Relaxed structures from a DFT study of interstitial Fe at the 30° Shockley partial in Si (Fd-3m)

They can include metastable forms and reference structures, such as a clean host or a free molecule. Learned potentials proposed many of the starting structures, and made any amorphous part.

The defect in the perfect supercell (FeSi576, charge +2, net moment 2.1 μB), relaxed in r2SCAN:
577
Lattice="20.0042 -18.8602 0 20.0042 18.8602 0 0 0 15.3993" pbc="T T T"
Si 20.001 -16.503 0
Si 22.224 -15.719 0.001
Si 15.557 -13.358 0
Si 22.215 -13.36 0.005
Si 17.779 -12.573 0.001
Si 24.434 -12.566 0.022
Si 11.113 -10.215 -0.001
Si 17.778 -10.215 0
Si 24.423 -10.209 0.011
Si 13.335 -9.431 0
Si 20 -9.429 0.002
Si 26.635 -9.405 0.028
Si 13.336 -7.073 -0.001
Si 20.001 -7.071 0.001
Si 26.657 -7.05 0.011
Si 8.891 -6.288 0
Si 15.557 -6.288 0
Si 22.222 -6.284 0.003
Si 28.882 -6.276 0.022
Si 8.891 -3.93 -0.001
Si 15.559 -3.93 -0.001
Si 22.225 -3.926 0.001
Si 28.893 -3.918 0.005
Si 35.564 -3.925 0
Si 4.445 -3.147 0
Si 11.114 -3.147 -0.001
Si 17.781 -3.145 0
Si 24.447 -3.141 0.002
Si 31.118 -3.141 0.002
Si 4.443 -0.788 -0.001
Si 17.784 -0.786 -0.002
Si 24.45 -0.783 0
Si 31.118 -0.782 0.001
Si 37.785 -0.784 0
Si -0.001 -0.001 0
Si 6.667 -0.009 -0.001
Si 13.338 -0.005 -0.001
Si 20.005 -0.001 0
Si 26.671 0.002 0.001
Si 33.34 0.001 0.001
Si 6.659 2.35 0
Si 20.007 2.358 -0.002
Si 26.673 2.36 0
Si 33.34 2.36 0
Si 22.229 3.143 0
Si 28.895 3.144 0.001
Si 35.562 3.143 0.001
Si 15.567 5.497 -0.002
Si 22.23 5.502 -0.001
Si 28.895 5.502 0
Si 11.191 6.23 0.002
Si 17.788 6.286 0
Si 24.451 6.287 0
Si 31.117 6.287 0
Si 24.451 8.645 -0.001
Si 20.008 9.43 -0.001
Si 26.673 9.429 0
Si 13.34 11.798 0.002
Si 20.006 11.789 -0.001
Si 26.673 11.788 -0.001
Si 15.565 12.577 0
Si 22.228 12.573 0
Si 22.227 14.931 -0.001
Si 17.783 15.717 0
Si 8.852 5.442 0.065
Si 11.157 8.702 0.063
Si 18.891 -15.717 1.926
Si 18.887 -13.359 1.926
Si 25.54 -13.365 1.942
Si 14.446 -12.574 1.925
Si 21.107 -12.573 1.931
Si 14.446 -10.215 1.924
Si 21.104 -10.214 1.93
Si 27.78 -10.213 1.929
Si 10.002 -9.431 1.925
Si 16.668 -9.43 1.926
Si 23.322 -9.424 1.938
Si 10.002 -7.073 1.924
Si 16.669 -7.072 1.925
Si 23.33 -7.066 1.93
Si 30.006 -7.05 1.942
Si 12.224 -6.289 1.924
Si 18.89 -6.287 1.927
Si 25.549 -6.275 1.938
Si 32.233 -6.282 1.93
Si 5.557 -3.93 1.924
Si 12.226 -3.93 1.923
Si 18.892 -3.928 1.925
Si 25.557 -3.918 1.93
Si 32.231 -3.923 1.926
Si 7.779 -3.147 1.925
Si 14.448 -3.146 1.924
Si 21.114 -3.143 1.926
Si 27.78 -3.137 1.931
Si 34.454 -3.141 1.926
Si 1.11 -0.786 1.925
Si 7.779 -0.789 1.925
Si 14.451 -0.788 1.923
Si 21.116 -0.784 1.924
Si 27.783 -0.779 1.927
Si 34.452 -0.782 1.925
Si 3.332 -0.003 1.926
Si 10.003 -0.008 1.924
Si 16.672 -0.003 1.924
Si 23.338 0.001 1.926
Si 30.006 0.002 1.926
Si 36.674 0 1.926
Si 3.329 2.355 1.925
Si 10.005 2.351 1.927
Si 16.675 2.356 1.923
Si 23.34 2.359 1.924
Si 30.006 2.36 1.925
Si 36.673 2.359 1.925
Si 5.553 3.137 1.929
Si 12.228 3.133 1.923
Si 18.896 3.142 1.924
Si 25.561 3.144 1.925
Si 32.229 3.144 1.926
Si 18.898 5.5 1.924
Si 25.562 5.502 1.924
Si 32.228 5.502 1.925
Si 14.459 6.287 1.925
Si 21.119 6.286 1.924
Si 27.784 6.287 1.925
Si 14.457 8.645 1.929
Si 21.119 8.645 1.923
Si 27.785 8.645 1.924
Si 16.679 9.432 1.924
Si 23.34 9.43 1.924
Si 16.673 11.791 1.926
Si 23.339 11.788 1.924
Si 18.896 12.574 1.925
Si 25.561 12.572 1.925
Si 18.893 14.932 1.925
Si 21.116 15.716 1.925
Si 30 -9.405 1.964
Si 12.236 5.496 1.968
Si 7.753 6.283 1.965
Si 20.001 -16.503 3.85
Si 11.113 -10.215 3.849
Si 13.335 -9.431 3.85
Si 13.336 -7.073 3.849
Si 8.89 -6.289 3.85
Si 8.891 -3.931 3.849
Si 15.559 -3.93 3.849
Si 4.445 -3.146 3.85
Si 11.114 -3.148 3.848
Si 17.781 -3.144 3.85
Si 4.444 -0.788 3.85
Si 11.116 -0.79 3.848
Si 17.784 -0.786 3.848
Si 37.785 -0.785 3.85
Si 13.338 -0.005 3.848
Si 20.005 -0.001 3.85
Si 13.342 2.354 3.85
Si 20.007 2.358 3.848
Si 26.673 2.361 3.85
Si 33.34 2.36 3.85
Si 8.887 3.137 3.849
Si 15.563 3.14 3.847
Si 22.229 3.143 3.85
Si 22.229 5.501 3.849
Si 28.895 5.503 3.849
Si 17.787 6.286 3.849
Si 24.451 6.287 3.85
Si 17.787 8.644 3.849
Si 24.451 8.645 3.849
Si 20.009 9.43 3.849
Si 26.673 9.429 3.85
Si 20.006 11.789 3.849
Si 26.673 11.787 3.849
Si 22.228 12.573 3.85
Si 22.227 14.931 3.849
Si 22.223 -15.718 3.851
Si 15.556 -13.359 3.85
Si 22.216 -13.36 3.855
Si 17.777 -12.573 3.852
Si 24.436 -12.573 3.863
Si 17.776 -10.215 3.851
Si 24.443 -10.214 3.854
Si 19.996 -9.429 3.854
Si 26.665 -9.426 3.856
Si 20 -7.071 3.852
Si 26.669 -7.066 3.855
Si 15.557 -6.288 3.85
Si 22.221 -6.283 3.855
Si 28.889 -6.274 3.864
Si 22.225 -3.925 3.852
Si 28.893 -3.918 3.855
Si 35.564 -3.926 3.85
Si 24.445 -3.138 3.855
Si 31.118 -3.14 3.852
Si 24.449 -0.781 3.852
Si 31.118 -0.782 3.85
Si -0.001 -0.001 3.85
Si 6.667 -0.005 3.85
Si 26.671 0.003 3.852
Si 33.34 0.001 3.851
Si 6.665 2.353 3.852
Si 28.895 3.144 3.85
Si 35.562 3.143 3.85
Si 8.886 5.494 3.869
Si 15.566 5.499 3.851
Si 11.102 6.295 3.869
Si 31.117 6.287 3.85
Si 11.12 8.652 3.869
Si 13.341 9.435 3.85
Si 13.34 11.793 3.853
Si 15.562 12.576 3.851
Si 17.783 15.718 3.85
Si 18.891 -15.717 5.775
Si 18.887 -13.359 5.776
Si 25.554 -13.361 5.781
Si 14.445 -12.574 5.776
Si 21.108 -12.573 5.779
Si 14.445 -10.215 5.775
Si 21.111 -10.215 5.777
Si 27.783 -10.215 5.774
Si 10.002 -9.431 5.775
Si 16.666 -9.431 5.776
Si 23.333 -9.428 5.779
Si 30.003 -9.422 5.782
Si 10.002 -7.073 5.774
Si 16.668 -7.072 5.775
Si 23.335 -7.07 5.778
Si 30.007 -7.065 5.782
Si 12.224 -6.29 5.774
Si 18.889 -6.286 5.777
Si 25.556 -6.283 5.78
Si 32.23 -6.282 5.777
Si 5.557 -3.93 5.774
Si 12.226 -3.932 5.772
Si 18.892 -3.928 5.774
Si 25.56 -3.925 5.777
Si 32.23 -3.924 5.776
Si 7.779 -3.147 5.774
Si 14.447 -3.146 5.774
Si 21.113 -3.142 5.777
Si 27.781 -3.137 5.779
Si 34.453 -3.141 5.776
Si 1.11 -0.786 5.774
Si 7.78 -0.789 5.774
Si 14.45 -0.788 5.773
Si 21.116 -0.784 5.774
Si 27.783 -0.78 5.777
Si 34.452 -0.783 5.775
Si 3.333 -0.002 5.775
Si 10.003 -0.006 5.772
Si 16.672 -0.002 5.773
Si 23.338 0.002 5.776
Si 30.006 0.002 5.776
Si 36.674 0 5.775
Si 3.331 2.356 5.775
Si 10.005 2.351 5.769
Si 16.674 2.356 5.772
Si 23.34 2.36 5.774
Si 30.006 2.36 5.775
Si 36.673 2.359 5.775
Si 5.553 3.141 5.776
Si 12.226 3.14 5.772
Si 18.896 3.142 5.773
Si 25.561 3.145 5.775
Si 32.228 3.144 5.775
Si 12.23 5.498 5.779
Si 18.897 5.5 5.773
Si 25.562 5.503 5.774
Si 32.228 5.502 5.775
Si 7.77 6.287 5.783
Si 14.451 6.287 5.773
Si 21.119 6.286 5.774
Si 27.784 6.287 5.775
Si 14.455 8.645 5.771
Si 21.12 8.645 5.772
Si 27.784 8.645 5.774
Si 16.676 9.432 5.773
Si 23.341 9.43 5.774
Si 16.673 11.79 5.774
Si 23.339 11.788 5.774
Si 18.895 12.574 5.775
Si 25.561 12.572 5.775
Si 18.894 14.932 5.774
Si 21.116 15.716 5.775
Si 20.002 -16.503 7.699
Si 22.223 -15.718 7.7
Si 15.556 -13.358 7.7
Si 22.221 -13.36 7.701
Si 17.778 -12.573 7.701
Si 24.442 -12.573 7.703
Si 11.113 -10.215 7.699
Si 17.778 -10.215 7.7
Si 24.446 -10.215 7.702
Si 13.334 -9.431 7.7
Si 20 -9.429 7.701
Si 26.667 -9.427 7.695
Si 13.335 -7.073 7.699
Si 20.001 -7.071 7.701
Si 26.671 -7.068 7.702
Si 8.89 -6.289 7.699
Si 15.557 -6.289 7.7
Si 22.223 -6.285 7.702
Si 28.892 -6.28 7.704
Si 8.891 -3.931 7.698
Si 15.56 -3.931 7.698
Si 22.226 -3.927 7.7
Si 28.895 -3.922 7.702
Si 35.565 -3.927 7.699
Si 4.445 -3.145 7.699
Si 11.114 -3.149 7.697
Si 17.781 -3.145 7.699
Si 24.447 -3.141 7.701
Si 31.117 -3.14 7.7
Si 4.445 -0.787 7.699
Si 11.117 -0.792 7.694
Si 17.784 -0.787 7.697
Si 24.45 -0.783 7.7
Si 31.118 -0.782 7.7
Si 37.785 -0.785 7.699
Si -0.001 -0.001 7.7
Si 6.667 -0.004 7.698
Si 13.337 -0.004 7.697
Si 20.005 -0.001 7.699
Si 26.671 0.003 7.702
Si 33.34 0.001 7.7
Si 6.667 2.354 7.697
Si 13.341 2.355 7.694
Si 20.008 2.357 7.697
Si 26.672 2.361 7.7
Si 33.34 2.36 7.7
Si 8.89 3.136 7.692
Si 15.563 3.141 7.696
Si 22.229 3.144 7.699
Si 28.895 3.144 7.7
Si 35.562 3.144 7.7
Si 8.894 5.494 7.692
Si 15.565 5.499 7.695
Si 22.23 5.502 7.698
Si 28.895 5.502 7.7
Si 11.114 6.286 7.7
Si 17.786 6.286 7.698
Si 24.452 6.287 7.7
Si 31.117 6.287 7.7
Si 11.122 8.644 7.691
Si 17.79 8.644 7.695
Si 24.452 8.645 7.698
Si 13.343 9.433 7.693
Si 20.01 9.431 7.697
Si 26.673 9.429 7.699
Si 13.34 11.791 7.698
Si 20.006 11.789 7.699
Si 26.673 11.787 7.699
Si 15.562 12.576 7.699
Si 22.228 12.573 7.7
Si 22.227 14.931 7.699
Si 17.783 15.717 7.7
Si 18.891 -15.717 9.625
Si 18.889 -13.359 9.625
Si 25.556 -13.364 9.623
Si 14.446 -12.573 9.626
Si 21.11 -12.573 9.625
Si 14.446 -10.215 9.624
Si 21.11 -10.215 9.625
Si 27.795 -10.223 9.607
Si 10.002 -9.431 9.625
Si 16.668 -9.43 9.625
Si 23.331 -9.427 9.623
Si 10.002 -7.073 9.624
Si 16.668 -7.072 9.624
Si 23.334 -7.069 9.626
Si 30.01 -7.066 9.625
Si 12.224 -6.29 9.624
Si 18.89 -6.286 9.625
Si 25.556 -6.282 9.624
Si 32.232 -6.282 9.622
Si 5.557 -3.93 9.623
Si 12.226 -3.932 9.622
Si 18.892 -3.928 9.624
Si 25.56 -3.924 9.626
Si 32.23 -3.924 9.624
Si 7.779 -3.147 9.624
Si 14.448 -3.148 9.623
Si 21.114 -3.143 9.625
Si 27.781 -3.139 9.625
Si 34.453 -3.141 9.624
Si 1.11 -0.786 9.624
Si 7.779 -0.788 9.622
Si 14.452 -0.791 9.619
Si 21.116 -0.784 9.624
Si 27.783 -0.781 9.626
Si 34.452 -0.783 9.624
Si 3.333 -0.003 9.624
Si 10.004 -0.011 9.618
Si 16.673 -0.004 9.622
Si 23.338 0.001 9.625
Si 30.006 0.002 9.625
Si 36.674 0.001 9.625
Si 10.009 2.345 9.609
Si 3.331 2.356 9.623
Si 16.677 2.354 9.618
Si 23.34 2.359 9.624
Si 30.006 2.36 9.625
Si 36.673 2.359 9.624
Si 5.553 3.139 9.621
Si 12.228 3.138 9.619
Si 18.898 3.142 9.622
Si 25.561 3.144 9.626
Si 32.228 3.144 9.625
Si 12.232 5.497 9.619
Si 18.9 5.5 9.62
Si 25.562 5.502 9.624
Si 32.228 5.502 9.625
Si 7.773 6.28 9.605
Si 14.455 6.285 9.62
Si 21.12 6.287 9.623
Si 27.784 6.286 9.625
Si 14.463 8.643 9.61
Si 21.12 8.645 9.622
Si 27.784 8.645 9.624
Si 10.006 9.437 9.604
Si 16.681 9.432 9.619
Si 23.341 9.43 9.624
Si 16.673 11.79 9.623
Si 23.339 11.788 9.624
Si 18.895 12.575 9.624
Si 25.561 12.572 9.624
Si 18.894 14.933 9.624
Si 21.116 15.716 9.624
Si 20.001 -16.503 11.549
Si 22.224 -15.719 11.548
Si 15.557 -13.358 11.55
Si 22.219 -13.361 11.55
Si 24.441 -12.573 11.545
Si 11.113 -10.215 11.549
Si 17.778 -10.215 11.55
Si 24.438 -10.215 11.549
Si 13.335 -9.431 11.55
Si 20 -9.429 11.55
Si 26.661 -9.424 11.508
Si 13.335 -7.073 11.549
Si 8.89 -6.289 11.549
Si 15.557 -6.288 11.55
Si 28.891 -6.28 11.546
Si 8.891 -3.931 11.548
Si 15.559 -3.93 11.548
Si 28.894 -3.92 11.55
Si 35.565 -3.925 11.549
Si 4.445 -3.146 11.549
Si 11.114 -3.15 11.547
Si 17.781 -3.144 11.549
Si 31.118 -3.141 11.549
Si 4.444 -0.788 11.548
Si 11.117 -0.792 11.543
Si 17.784 -0.786 11.547
Si 24.449 -0.782 11.55
Si 31.118 -0.782 11.55
Si 37.785 -0.784 11.549
Si -0.001 -0.001 11.549
Si 6.666 -0.005 11.548
Si 13.34 -0.011 11.544
Si 20.005 -0.001 11.549
Si 33.34 0.001 11.55
Si 13.349 2.346 11.535
Si 6.664 2.354 11.544
Si 20.007 2.358 11.547
Si 26.673 2.36 11.55
Si 33.34 2.36 11.549
Si 8.892 3.12 11.531
Si 15.568 3.137 11.543
Si 22.229 3.143 11.549
Si 35.562 3.144 11.55
Si 8.898 5.475 11.508
Si 15.575 5.495 11.537
Si 22.229 5.502 11.548
Si 28.895 5.502 11.549
Si 11.117 6.284 11.545
Si 17.793 6.285 11.545
Si 24.451 6.287 11.55
Si 11.141 8.647 11.508
Si 17.79 8.644 11.543
Si 24.451 8.645 11.549
Si 13.358 9.436 11.532
Si 20.01 9.431 11.547
Si 26.673 9.429 11.549
Si 13.339 11.794 11.545
Si 20.006 11.789 11.548
Si 26.672 11.787 11.549
Si 15.563 12.577 11.549
Si 22.228 12.573 11.549
Si 22.227 14.931 11.549
Si 17.783 15.718 11.549
Si 17.779 -12.573 11.551
Si 20.001 -7.071 11.55
Si 26.669 -7.062 11.55
Si 22.222 -6.284 11.551
Si 22.225 -3.926 11.55
Si 24.447 -3.141 11.55
Si 26.672 0.002 11.551
Si 28.895 3.144 11.55
Si 31.117 6.287 11.55
Si 30.047 -9.371 13.408
Si 12.261 5.476 13.448
Si 7.737 6.228 13.409
Si 18.891 -15.717 13.475
Si 18.889 -13.359 13.475
Si 25.516 -13.365 13.49
Si 14.446 -12.574 13.475
Si 21.111 -12.573 13.476
Si 14.446 -10.215 13.474
Si 21.109 -10.215 13.474
Si 27.705 -10.159 13.475
Si 10.002 -9.431 13.475
Si 16.668 -9.43 13.475
Si 23.331 -9.425 13.476
Si 10.002 -7.073 13.473
Si 16.668 -7.072 13.474
Si 23.332 -7.068 13.476
Si 29.999 -7.027 13.491
Si 12.224 -6.289 13.474
Si 18.89 -6.286 13.475
Si 25.553 -6.283 13.476
Si 32.237 -6.28 13.474
Si 5.557 -3.93 13.473
Si 12.226 -3.931 13.473
Si 18.892 -3.928 13.474
Si 25.559 -3.923 13.475
Si 32.231 -3.92 13.475
Si 7.779 -3.147 13.473
Si 14.448 -3.146 13.474
Si 21.114 -3.142 13.475
Si 27.781 -3.141 13.476
Si 34.455 -3.14 13.475
Si 1.11 -0.786 13.474
Si 7.779 -0.788 13.472
Si 14.451 -0.788 13.472
Si 21.116 -0.784 13.474
Si 27.783 -0.782 13.475
Si 34.452 -0.782 13.474
Si 3.333 -0.004 13.474
Si 10.004 -0.012 13.469
Si 16.672 -0.003 13.473
Si 23.338 0.001 13.475
Si 30.006 0.001 13.475
Si 36.675 0.001 13.475
Si 10.015 2.347 13.451
Si 3.327 2.355 13.473
Si 16.676 2.355 13.47
Si 23.34 2.359 13.474
Si 30.006 2.36 13.475
Si 36.673 2.359 13.474
Si 5.553 3.133 13.473
Si 12.24 3.121 13.462
Si 18.897 3.142 13.473
Si 25.561 3.144 13.475
Si 32.228 3.144 13.475
Si 18.898 5.5 13.472
Si 25.562 5.502 13.474
Si 32.228 5.502 13.474
Si 14.473 6.28 13.464
Si 21.119 6.287 13.474
Si 27.784 6.287 13.475
Si 14.463 8.637 13.452
Si 21.119 8.645 13.473
Si 27.784 8.645 13.474
Si 16.682 9.431 13.469
Si 23.34 9.43 13.474
Si 16.673 11.79 13.473
Si 23.339 11.788 13.474
Si 18.896 12.574 13.474
Si 25.561 12.572 13.474
Si 18.893 14.932 13.474
Si 21.116 15.716 13.474
Fe 9.446 7.465 14.433
Si 11.116 -0.788 15.397
Si 13.344 2.354 15.397
Si 8.898 3.097 15.381
Si 15.565 3.139 15.397
Si 17.786 8.644 15.397
Si 13.382 9.436 15.383
